Relaxed structures: Pmmn Cu3Al(001) on P63/mmc La(0001)

4 cells of Cu3Al(001) on 7 of La(0001), with [2-10] along [5-4-10]; the film is strained by +2.9% and −2.6% in the plane and +0.4% along its normal. The learned potential PET-MAD placed the film on the substrate, for up to three pairs of terminations. DFT then relaxed up to 6 Å on each side of the interface, with the rest of the substrate held and the rest of the film rigid, and the same atoms of each slab alone.

The strained slab of Pmmn Cu3Al(001) alone (24 Al and 72 Cu atoms), relaxed in r2SCAN+rVV10:
96
Lattice="-1.8751 9.7435 0 -7.5005 -6.4957 0 0 0 25.6" pbc="T T F"
Cu -6.934 -2.033 6.951
Cu -5.036 -0.393 6.951
Cu -3.183 1.215 6.951
Cu -7.849 2.855 6.951
Cu -1.286 2.855 6.951
Cu -5.996 4.463 6.951
Cu -4.098 6.103 6.951
Cu -2.246 7.711 6.951
Al -4.579 -2.837 7.514
Al -7.392 0.411 7.513
Al -0.829 0.411 7.513
Al -3.642 3.658 7.513
Cu -6.454 -4.461 7.56
Cu -2.704 -1.213 7.56
Cu -5.517 2.035 7.56
Cu -1.766 5.282 7.56
Al -7.859 -2.835 9.098
Cu -5.984 -1.211 9.116
Al -4.109 0.413 9.099
Cu -8.797 2.037 9.116
Cu -2.234 2.037 9.116
Al -6.922 3.661 9.099
Cu -5.047 5.285 9.116
Al -3.171 6.909 9.098
Cu -7.391 -5.27 9.844
Cu -5.516 -3.648 9.844
Cu -3.64 -2.022 9.844
Cu -8.329 -0.4 9.844
Cu -1.766 -0.4 9.844
Cu -6.453 1.226 9.844
Cu -4.579 2.848 9.844
Cu -2.703 4.474 9.844
Cu -6.921 -2.018 11.296
Cu -5.049 -0.403 11.296
Cu -3.171 1.23 11.296
Cu -7.862 2.845 11.296
Cu -1.298 2.845 11.296
Cu -5.983 4.478 11.296
Cu -4.111 6.093 11.296
Cu -2.233 7.726 11.296
Cu -6.454 -4.457 12.075
Al -4.578 -2.834 12.09
Cu -2.704 -1.21 12.075
Al -7.391 0.413 12.09
Al -0.828 0.413 12.09
Cu -5.517 2.038 12.075
Al -3.64 3.661 12.09
Cu -1.766 5.286 12.075
Al -7.86 -2.835 13.51
Cu -5.986 -1.211 13.524
Al -4.11 0.413 13.51
Cu -8.798 2.037 13.524
Cu -2.235 2.037 13.524
Al -6.922 3.66 13.51
Cu -5.048 5.285 13.524
Al -3.172 6.908 13.51
Cu -7.388 -5.268 14.287
Cu -5.518 -3.648 14.287
Cu -3.638 -2.02 14.287
Cu -8.331 -0.4 14.287
Cu -1.768 -0.401 14.287
Cu -6.451 1.228 14.287
Cu -4.58 2.847 14.287
Cu -2.7 4.475 14.287
Cu -6.927 -2.028 15.752
Cu -5.041 -0.394 15.753
Cu -3.177 1.22 15.752
Cu -7.854 2.854 15.753
Cu -1.291 2.854 15.753
Cu -5.99 4.467 15.752
Cu -4.104 6.102 15.753
Cu -2.239 7.715 15.752
Cu -6.452 -4.459 16.46
Al -4.577 -2.835 16.475
Cu -2.702 -1.212 16.46
Al -7.39 0.412 16.475
Al -0.827 0.412 16.475
Cu -5.515 2.036 16.46
Al -3.64 3.66 16.475
Cu -1.765 5.284 16.46
Cu -5.984 -1.215 18.013
Cu -8.797 2.033 18.013
Cu -2.234 2.033 18.013
Cu -5.047 5.281 18.013
Al -7.859 -2.837 18.111
Al -4.109 0.41 18.111
Al -6.922 3.658 18.111
Al -3.172 6.906 18.111
Cu -7.394 -5.277 18.624
Cu -5.51 -3.644 18.625
Cu -3.643 -2.029 18.624
Cu -8.322 -0.397 18.625
Cu -1.759 -0.397 18.625
Cu -6.456 1.219 18.624
Cu -4.572 2.851 18.625
Cu -2.706 4.466 18.624

The interface (24 Al, 72 Cu and 28 La atoms), relaxed in r2SCAN+rVV10:
124
Lattice="-1.8751 9.7435 0 -7.5005 -6.4957 0 0 0 35.84" pbc="T T F"
La -7.496 -4.337 6.535
La -5.621 -1.089 6.535
La -1.871 -1.089 6.535
La -7.496 2.159 6.535
La -3.746 2.159 6.535
La -5.621 5.407 6.535
La -1.871 5.407 6.535
La -5.613 -3.259 9.304
La -7.489 -0.012 9.304
La -3.738 -0.012 9.304
La -9.364 3.236 9.304
La -5.613 3.236 9.304
La -1.863 3.236 9.304
La -3.738 6.484 9.304
La -7.564 -2.231 12.205
La -3.808 -2.193 12.341
La -5.665 0.981 12.259
La -1.794 1.046 12.315
La -7.501 4.134 12.307
La -3.83 4.236 12.265
La -1.877 7.272 12.328
La -5.932 -3.506 15.225
La -5.734 3.393 15.227
La -6.883 -0.161 15.432
La -3.56 0.66 15.378
La -1.922 3.904 15.416
La -4.17 6.892 15.422
La -1.84 9.379 15.391
Cu -1.865 6.582 17.496
Al -4.657 -1.545 17.626
Al -0.933 1.73 17.651
Cu -6.673 -3.029 17.795
Cu -2.653 -0.049 17.821
Al -7.5 1.752 17.782
Al -3.745 4.924 17.787
Cu -5.582 3.296 17.934
Cu -5.126 0.861 18.297
Cu -3.242 2.475 18.317
Cu -7.975 4.201 18.281
Cu -6.106 5.783 18.261
Cu -2.305 8.981 18.45
Cu -7.049 -0.692 18.456
Cu -1.42 4.184 18.464
Cu -4.191 7.358 18.457
Cu -7.498 -3.967 19.917
Cu -5.599 -2.343 19.893
Cu -3.762 -0.705 19.902
Cu -8.447 0.885 19.909
Cu -1.862 0.923 19.929
Cu -2.788 5.797 19.911
Cu -6.582 2.53 19.981
Cu -4.672 4.173 19.983
Al -4.223 1.725 20.629
Cu -2.351 3.342 20.649
Cu -8.897 3.354 20.634
Al -7.031 4.977 20.623
Cu -5.162 6.59 20.643
Al -7.949 -1.535 20.695
Cu -6.084 0.105 20.651
Al -3.288 8.227 20.691
Cu -6.549 -3.153 22.131
Al -4.685 -1.521 22.115
Cu -2.818 0.109 22.134
Al -7.507 1.717 22.138
Al -0.931 1.726 22.127
Cu -5.624 3.351 22.145
Al -3.739 4.981 22.139
Cu -1.871 6.596 22.142
Cu -7.027 -0.707 22.921
Cu -5.155 0.911 22.92
Cu -3.277 2.541 22.921
Cu -7.968 4.159 22.92
Cu -1.405 4.159 22.92
Cu -6.09 5.789 22.921
Cu -4.218 7.407 22.92
Cu -2.339 9.036 22.921
Cu -7.496 -3.956 24.339
Cu -5.624 -2.337 24.339
Cu -3.746 -0.708 24.339
Cu -8.437 0.91 24.339
Cu -1.874 0.91 24.339
Cu -6.559 2.54 24.339
Cu -4.686 4.158 24.339
Cu -2.809 5.788 24.339
Al -7.966 -1.522 25.108
Cu -6.091 0.101 25.106
Al -4.216 1.726 25.108
Cu -8.904 3.349 25.106
Cu -2.341 3.349 25.106
Al -7.029 4.974 25.108
Cu -5.154 6.596 25.106
Al -3.279 8.221 25.108
Cu -6.561 -3.147 26.592
Al -4.685 -1.524 26.569
Cu -2.81 0.101 26.592
Al -7.498 1.724 26.569
Al -0.935 1.724 26.569
Cu -5.623 3.348 26.592
Al -3.748 4.972 26.569
Cu -1.873 6.596 26.592
Cu -7.027 -0.711 27.303
Cu -5.154 0.911 27.303
Cu -3.277 2.537 27.303
Cu -7.966 4.159 27.303
Cu -1.403 4.159 27.303
Cu -6.09 5.785 27.303
Cu -4.216 7.407 27.303
Cu -2.339 9.033 27.303
Cu -7.497 -3.965 28.84
Cu -5.616 -2.337 28.84
Cu -3.747 -0.717 28.84
Cu -8.429 0.911 28.84
Cu -1.866 0.911 28.84
Cu -6.559 2.531 28.84
Cu -4.678 4.158 28.84
Cu -2.809 5.778 28.84
Al -7.963 -1.527 29.508
Cu -6.087 0.096 29.457
Al -4.213 1.721 29.508
Cu -8.899 3.344 29.457
Cu -2.336 3.344 29.457
Al -7.026 4.969 29.508
Cu -5.149 6.591 29.457
Al -3.275 8.216 29.508

The strained slab of Pmmn Cu3Al(001) alone (24 Al and 72 Cu atoms), relaxed in r2SCAN+rVV10:
96
Lattice="-1.8751 9.7435 0 -7.5005 -6.4957 0 0 0 25.6" pbc="T T F"
Al -4.725 -1.498 6.919
Al -7.538 1.75 6.919
Al -0.975 1.75 6.919
Al -3.788 4.998 6.919
Cu -6.6 -3.122 6.965
Cu -2.85 0.126 6.965
Cu -5.663 3.374 6.965
Cu -1.912 6.622 6.965
Cu -7.068 -0.684 7.575
Cu -5.196 0.937 7.575
Cu -3.318 2.564 7.575
Cu -8.009 4.185 7.575
Cu -1.446 4.185 7.575
Cu -6.13 5.812 7.575
Cu -4.259 7.433 7.575
Cu -2.38 9.059 7.575
Cu -7.538 -3.93 9.108
Cu -5.665 -2.309 9.108
Cu -3.788 -0.682 9.108
Cu -8.478 0.938 9.108
Cu -1.915 0.938 9.108
Cu -6.6 2.566 9.108
Cu -4.728 4.186 9.108
Cu -2.85 5.814 9.108
Al -8.008 -1.496 9.849
Cu -6.133 0.128 9.823
Al -4.258 1.752 9.849
Cu -8.946 3.376 9.823
Cu -2.383 3.376 9.823
Al -7.071 5 9.849
Cu -5.196 6.624 9.823
Al -3.32 8.248 9.849
Cu -6.602 -3.119 11.311
Al -4.727 -1.495 11.307
Cu -2.852 0.129 11.311
Al -7.54 1.753 11.307
Al -0.977 1.753 11.307
Cu -5.665 3.376 11.311
Al -3.789 5 11.307
Cu -1.914 6.624 11.311
Cu -7.069 -0.68 12.091
Cu -5.197 0.938 12.09
Cu -3.319 2.568 12.091
Cu -8.01 4.186 12.09
Cu -1.447 4.186 12.09
Cu -6.132 5.816 12.091
Cu -4.26 7.434 12.09
Cu -2.381 9.063 12.091
Cu -7.539 -3.928 13.509
Cu -5.666 -2.31 13.509
Cu -3.788 -0.68 13.509
Cu -8.479 0.937 13.509
Cu -1.916 0.938 13.509
Cu -6.601 2.567 13.509
Cu -4.729 4.185 13.509
Cu -2.851 5.815 13.509
Al -8.009 -1.495 14.278
Cu -6.133 0.128 14.276
Al -4.258 1.753 14.278
Cu -8.946 3.376 14.276
Cu -2.383 3.376 14.276
Al -7.071 5.001 14.278
Cu -5.196 6.624 14.276
Al -3.321 8.249 14.278
Al -4.727 -1.496 15.738
Al -7.54 1.751 15.738
Al -0.977 1.752 15.738
Al -3.79 4.999 15.738
Cu -6.603 -3.12 15.762
Cu -2.853 0.128 15.762
Cu -5.665 3.375 15.762
Cu -1.915 6.623 15.762
Cu -7.069 -0.684 16.473
Cu -5.196 0.939 16.473
Cu -3.319 2.564 16.473
Cu -8.008 4.186 16.473
Cu -1.446 4.186 16.473
Cu -6.132 5.812 16.473
Cu -4.258 7.434 16.473
Cu -2.382 9.06 16.473
Cu -7.539 -3.938 18.01
Cu -5.658 -2.31 18.01
Cu -3.789 -0.69 18.01
Cu -8.471 0.938 18.01
Cu -1.908 0.938 18.01
Cu -6.601 2.558 18.01
Cu -4.721 4.186 18.01
Cu -2.851 5.806 18.01
Cu -6.129 0.123 18.626
Cu -8.942 3.371 18.626
Cu -2.379 3.371 18.626
Cu -5.191 6.619 18.626
Al -8.005 -1.5 18.678
Al -4.255 1.748 18.678
Al -7.068 4.996 18.678
Al -3.317 8.244 18.678
